Relaxed crystal structures

CuGeO3 (Pmma), relaxed in rev-vdW-DF2:
{"group": "Pmma", "cell": {"a": 8.476, "b": 2.982, "c": 4.875}, "sites": [["Cu", "2a", 0, 0, 0], ["Ge", "2f", 0.25, 0.5, 0.4236], ["O", "2e", 0.25, 0, 0.6299], ["O", "4j", 0.0789, 0.5, 0.2152]]}

KMoO3 (Pm-3m), relaxed in rev-vdW-DF2:
{"group": "Pm-3m", "cell": {"a": 3.927}, "sites": [["K", "1a", 0, 0, 0], ["Mo", "1b", 0.5, 0.5, 0.5], ["O", "3c", 0, 0.5, 0.5]]}

MoO2(OH) (Cmc21), relaxed in rev-vdW-DF2:
{"group": "Cmc2_1", "cell": {"a": 4.114, "b": 13.615, "c": 3.762}, "sites": [["Mo", "4a", 0, 0.1087, 0.25], ["O", "4a", 0, 0.2313, 0.258], ["O", "4a", 0, 0.0693, 0.7515], ["O", "4a", 0.5, 0.0749, 0.2859], ["H", "4a", 0.5, 0.039, 0.5159]]}

CsMoO3 (P4mm), relaxed in rev-vdW-DF2:
{"group": "P4mm", "cell": {"a": 3.808, "c": 5.973}, "sites": [["Cs", "1a", 0, 0, 0], ["Mo", "1b", 0.5, 0.5, 0.5181], ["O", "1b", 0.5, 0.5, 0.223], ["O", "2c", 0.5, 0, 0.5921]]}

AgCO3 (C2/c), relaxed in rev-vdW-DF2:
{"group": "C2/c", "cell": {"a": 8.448, "b": 5.146, "c": 6.003, "beta": 116.61}, "sites": [["Ag", "4c", 0.25, 0.25, 0], ["C", "4e", 0, 0.2737, 0.25], ["O", "4e", 0, 0.5264, 0.25], ["O", "8f", 0.1249, 0.1441, 0.2342]]}

CuSiO3 (C2/c), relaxed in rev-vdW-DF2:
{"group": "C2/c", "cell": {"a": 9.377, "b": 4.259, "c": 5.333, "beta": 100.9}, "sites": [["Cu", "4c", 0.25, 0.25, 0], ["Si", "4e", 0, 0.2267, 0.25], ["O", "4a", 0, 0, 0], ["O", "8f", 0.1509, 0.4245, 0.2638]]}

CuGeO3 (Cc), relaxed in rev-vdW-DF2:
{"group": "Cc", "cell": {"a": 9.42, "b": 4.64, "c": 5.343, "beta": 106.82}, "sites": [["Cu", "4a", 0.25, 0.2495, 0], ["Ge", "4a", -0.0012, 0.2402, 0.226], ["O", "4a", 0.164, 0.4385, 0.2536], ["O", "4a", 0.8407, 0.4301, 0.2492], ["O", "4a", 0.0081, 0.0645, 0.9308]]}

AgCO3 (Pmn21), relaxed in rev-vdW-DF2:
{"group": "Pmn2_1", "cell": {"a": 5.591, "b": 4.487, "c": 5.79}, "sites": [["Ag", "2a", 0, -0.0298, 0], ["C", "2a", 0, 0.227, 0.4132], ["O", "2a", 0, 0.3275, 0.611], ["O", "4b", 0.1952, 0.164, 0.2922]]}

AgCO3 (Ama2), relaxed in rev-vdW-DF2:
{"group": "Ama2", "cell": {"a": 5.553, "b": 8.896, "c": 6.051}, "sites": [["Ag", "4b", 0.25, 0.2166, 0], ["C", "4b", 0.25, 0.3605, 0.3843], ["O", "4b", 0.25, 0.4234, 0.5665], ["O", "8c", 0.4473, 0.3219, 0.2754]]}
